Relaxed structures: P6/mmm YB2(10-11) on P63/mmc CuS(0001)

4 cells of YB2(10-11) on 5 of CuS(0001), with [1-210] along [1-100]; the film is strained by −1.3% and −2.2% in the plane and +0.7% along its normal. The learned potential PET-MAD placed the film on the substrate, for up to three pairs of terminations. DFT then relaxed up to 6 Å on each side of the interface, with the rest of the substrate held and the rest of the film rigid, and the same atoms of each slab alone.

The interface (48 B, 30 Cu, 30 S and 24 Y atoms), relaxed in r2SCAN+rVV10:
132
Lattice="0 6.5038 0 -9.3874 -3.2519 0 0 0 40.96" pbc="T T F"
Cu -5.658 -1.096 6.56
Cu -7.535 2.156 6.56
Cu -3.78 2.156 6.56
Cu -0.025 2.156 6.56
Cu -1.903 5.407 6.56
S -7.534 -0.014 6.758
S -3.779 -0.013 6.758
S -5.656 3.238 6.758
S -1.901 3.238 6.758
S -0.024 6.49 6.758
S -7.533 0.001 8.945
S -3.778 0.001 8.945
S -0.023 0.001 8.945
S -5.656 3.253 8.945
S -1.901 3.253 8.945
Cu -7.534 -2.167 9.632
Cu -5.657 1.084 9.632
Cu -1.902 1.084 9.632
Cu -3.779 4.336 9.632
Cu -0.024 4.336 9.632
S -7.51 -2.168 11.94
Cu -5.632 -1.084 11.94
S -5.632 1.084 11.94
S -1.877 1.084 11.94
Cu -7.51 2.168 11.94
Cu -3.755 2.168 11.94
Cu 0 2.168 11.94
S -3.755 4.336 11.94
S 0 4.336 11.94
Cu -1.877 5.42 11.94
Cu -7.51 -2.168 14.263
Cu -5.632 1.084 14.263
Cu -1.877 1.084 14.263
Cu -3.755 4.336 14.263
Cu 0 4.336 14.263
S -7.51 0 14.958
S -3.755 0 14.958
S 0 0 14.958
S -5.632 3.252 14.958
S -1.877 3.252 14.958
S -7.524 -0.053 17.099
S -3.76 -0.005 17.068
S -1.925 3.219 17.056
S -5.645 3.274 17.085
S -0.024 6.494 17.05
Cu -7.524 2.126 17.547
Cu -0.045 2.153 17.705
Cu -1.907 5.383 17.674
Cu -5.614 -1.076 17.836
Cu -3.825 2.14 17.807
Cu -6.106 0.976 19.398
Cu -8.978 1.041 19.709
S -0.084 2.112 19.946
S -1.564 5.473 19.872
S -4.033 2.164 20.084
S -5.536 -1.051 20.157
Cu -2.118 1.028 20.596
S -7.375 2.362 20.583
Cu -2.483 3.666 20.652
Cu -7.527 -1.87 20.904
Y -4.959 0.715 22.324
Y -4.97 3.985 22.408
Y -0.341 5.644 22.36
B -7.137 2.304 22.512
Y -0.328 2.402 22.579
B -7.156 -0.874 22.669
B -2.401 0.756 22.671
B -2.425 4.027 22.687
B -7.633 -2.502 23.154
B -2.939 -0.869 23.218
B -7.629 0.71 23.217
B -2.916 2.369 23.256
B -8.73 -2.498 24.634
B -4.041 -0.871 24.647
B -8.709 0.746 24.659
B -4.046 2.378 24.658
Y -6.606 2.374 24.97
Y -6.578 -0.888 25.061
Y -1.898 0.738 25.078
Y -1.893 4.014 25.07
B -9.24 -0.883 25.411
B -4.56 0.75 25.4
B -9.221 2.37 25.399
B -4.559 3.991 25.404
B -5.673 0.755 26.946
B -5.674 3.988 26.945
B -0.968 2.37 26.959
B -0.965 5.623 26.962
Y -8.288 -2.509 27.323
Y -3.595 -0.883 27.323
Y -8.288 0.743 27.323
Y -3.595 2.369 27.323
B -6.217 -0.883 27.706
B -1.523 0.743 27.706
B -6.217 2.369 27.706
B -1.523 3.994 27.706
B -7.325 -0.883 29.251
B -2.631 0.743 29.251
B -7.325 2.368 29.251
B -2.631 3.994 29.251
Y -5.254 0.743 29.633
Y -0.56 2.369 29.633
Y -5.254 3.995 29.633
Y -0.56 5.621 29.633
B -7.881 -2.509 30.006
B -3.187 -0.883 30.006
B -7.881 0.743 30.006
B -3.187 2.369 30.006
B -8.995 -2.509 31.605
B -4.301 -0.883 31.605
B -8.995 0.743 31.605
B -4.301 2.369 31.605
Y -6.936 -0.883 31.884
Y -2.242 0.743 31.884
Y -6.936 2.369 31.884
Y -2.242 3.995 31.884
B -4.829 0.743 32.329
B -0.135 2.369 32.329
B -4.829 3.995 32.329
B -0.135 5.621 32.329
B -6.03 0.744 33.848
B -1.337 2.37 33.848
B -6.03 3.996 33.848
B -1.337 5.622 33.848
B -6.58 -0.883 34.341
B -1.886 0.743 34.341
B -6.58 2.368 34.341
B -1.886 3.994 34.341
Y -8.644 -2.504 34.412
Y -3.95 -0.878 34.412
Y -8.644 0.748 34.412
Y -3.95 2.374 34.412

The strained slab of P6/mmm YB2(10-11) alone (48 B and 24 Y atoms), relaxed in r2SCAN+rVV10:
72
Lattice="0 6.5038 0 -9.3874 -3.2519 0 0 0 25.6" pbc="T T F"
Y -5.007 0.743 6.904
Y -0.313 2.369 6.904
Y -5.007 3.995 6.904
Y -0.313 5.621 6.904
B -7.078 -0.881 6.967
B -2.384 0.745 6.966
B -7.078 2.371 6.966
B -2.384 3.997 6.967
B -7.619 -2.51 7.466
B -2.925 -0.884 7.466
B -7.619 0.742 7.466
B -2.925 2.367 7.466
B -8.806 -2.509 8.967
B -4.113 -0.884 8.967
B -8.806 0.742 8.968
B -4.113 2.369 8.967
Y -6.674 -0.883 9.393
Y -1.98 0.743 9.393
Y -6.674 2.369 9.393
Y -1.98 3.995 9.393
B -9.323 -0.884 9.708
B -4.629 0.742 9.707
B -9.322 2.368 9.707
B -4.629 3.994 9.708
B -5.724 0.742 11.278
B -1.031 2.368 11.278
B -5.724 3.994 11.278
B -1.031 5.62 11.278
Y -8.345 -2.511 11.645
Y -3.652 -0.885 11.645
Y -8.345 0.741 11.645
Y -3.652 2.367 11.645
B -6.274 -0.885 12.027
B -1.58 0.741 12.027
B -6.274 2.367 12.027
B -1.58 3.992 12.027
B -7.382 -0.885 13.573
B -2.688 0.741 13.573
B -7.382 2.366 13.573
B -2.688 3.992 13.573
Y -5.311 0.741 13.955
Y -0.617 2.367 13.955
Y -5.311 3.993 13.955
Y -0.617 5.619 13.955
B -7.938 -2.511 14.328
B -3.244 -0.885 14.328
B -7.938 0.741 14.328
B -3.244 2.367 14.328
B -9.052 -2.511 15.926
B -4.358 -0.885 15.926
B -9.052 0.741 15.926
B -4.358 2.367 15.926
Y -6.993 -0.885 16.205
Y -2.299 0.741 16.205
Y -6.993 2.367 16.205
Y -2.299 3.993 16.205
B -4.886 0.741 16.651
B -0.192 2.367 16.651
B -4.886 3.993 16.651
B -0.192 5.619 16.651
B -6.088 0.742 18.169
B -1.394 2.368 18.169
B -6.088 3.994 18.169
B -1.394 5.62 18.169
Y -8.701 -2.506 18.733
B -6.637 -0.885 18.663
Y -4.008 -0.88 18.733
Y -8.701 0.746 18.733
B -1.944 0.741 18.663
B -6.637 2.367 18.663
Y -4.008 2.372 18.733
B -1.944 3.992 18.663

The interface (48 B, 30 Cu, 30 S and 24 Y atoms), relaxed in r2SCAN+rVV10:
132
Lattice="0 6.5038 0 -9.3874 -3.2519 0 0 0 40.96" pbc="T T F"
S -7.516 -2.173 6.529
Cu -5.638 -1.089 6.514
S -5.638 1.079 6.529
S -1.883 1.079 6.529
Cu -7.516 2.163 6.514
Cu -3.761 2.163 6.514
Cu -0.006 2.163 6.514
S -3.761 4.331 6.529
S -0.006 4.331 6.529
Cu -1.883 5.415 6.514
Cu -7.507 -2.171 8.805
Cu -9.384 1.081 8.805
Cu -5.629 1.081 8.805
Cu -1.874 1.081 8.805
Cu -3.752 4.333 8.805
S -7.508 -0.004 9.545
S -3.753 -0.004 9.545
S -9.386 3.248 9.545
S -5.631 3.248 9.545
S -1.876 3.248 9.545
S -7.51 0 11.642
S -3.755 0 11.642
S 0 0 11.642
S -5.632 3.252 11.642
S -1.877 3.252 11.642
Cu -5.632 -1.084 12.338
Cu -7.51 2.168 12.338
Cu -3.755 2.168 12.338
Cu 0 2.168 12.338
Cu -1.877 5.42 12.338
Cu -7.51 -2.168 14.661
S -5.632 -1.084 14.661
Cu -5.632 1.084 14.661
Cu -1.877 1.084 14.661
S -7.51 2.168 14.661
S -3.755 2.168 14.661
S 0 2.168 14.661
Cu -3.755 4.336 14.661
Cu 0 4.336 14.661
S -1.877 5.42 14.661
Cu -3.604 2.078 16.936
Cu -9.237 -1.242 16.985
Cu -5.492 -1.102 16.998
Cu -1.69 5.359 16.997
Cu -7.207 2.15 17.116
S -7.415 -0.081 17.627
S -3.567 -0.046 17.624
S -1.695 3.147 17.603
S -9.174 3.122 17.717
S -5.348 3.274 17.7
Cu -4.278 3.997 19.616
S -7.687 -0.087 19.734
S -2.107 3.142 19.678
S -3.736 -0.181 19.856
S -0.061 6.471 19.857
Cu -5.736 0.09 20.698
Cu -1.827 1.143 20.681
Cu -1.665 5.07 20.718
S -5.781 2.865 20.863
Cu -7.308 -1.917 21.025
Y -9.306 -0.153 22.335
B -6.593 -0.161 22.606
B -6.613 3.054 22.602
Y -4.45 4.701 22.585
Y -4.391 1.463 22.71
B -1.873 1.468 22.729
Y -9.225 3.074 22.664
B -1.893 4.717 22.735
B -7.141 -1.773 23.229
B -7.155 1.43 23.261
B -2.404 3.095 23.335
B -2.414 -0.175 23.376
B -8.254 -1.79 24.709
B -8.258 1.44 24.719
B -3.565 3.095 24.747
B -3.568 -0.176 24.761
Y -6.146 -0.172 25.119
Y -1.44 1.465 25.15
Y -6.156 3.079 25.099
Y -1.436 4.702 25.161
B -8.764 -0.177 25.491
B -4.112 1.455 25.503
B -8.78 3.077 25.48
B -4.107 4.704 25.503
B -5.209 -1.804 27.034
B -0.505 -0.172 27.049
B -5.21 1.457 27.036
B -0.499 3.074 27.043
Y -7.827 -1.802 27.408
Y -3.134 -0.176 27.408
Y -7.827 1.45 27.408
Y -3.134 3.076 27.408
B -5.756 -0.176 27.791
B -1.062 1.45 27.791
B -5.756 3.076 27.791
B -1.062 4.702 27.791
B -6.864 -0.176 29.336
B -2.17 1.45 29.336
B -6.864 3.076 29.336
B -2.17 4.702 29.336
Y -4.793 1.45 29.718
Y -0.099 3.076 29.718
Y -4.793 4.702 29.718
Y -0.099 6.328 29.718
B -7.42 -1.802 30.091
B -2.726 -0.176 30.091
B -7.42 1.45 30.091
B -2.726 3.076 30.091
B -8.533 -1.802 31.689
B -3.84 -0.176 31.689
B -8.533 1.45 31.689
B -3.84 3.076 31.689
Y -6.475 -0.176 31.968
Y -1.781 1.45 31.968
Y -6.475 3.076 31.968
Y -1.781 4.702 31.968
B -9.062 -0.176 32.414
B -4.368 1.45 32.414
B -9.062 3.076 32.414
B -4.368 4.702 32.414
B -5.569 -1.8 33.933
B -0.876 -0.174 33.933
B -5.569 1.452 33.933
B -0.876 3.078 33.933
B -6.119 -0.176 34.426
B -1.425 1.45 34.426
B -6.119 3.076 34.426
B -1.425 4.702 34.426
Y -8.183 -1.797 34.497
Y -3.489 -0.171 34.497
Y -8.183 1.455 34.497
Y -3.489 3.081 34.497
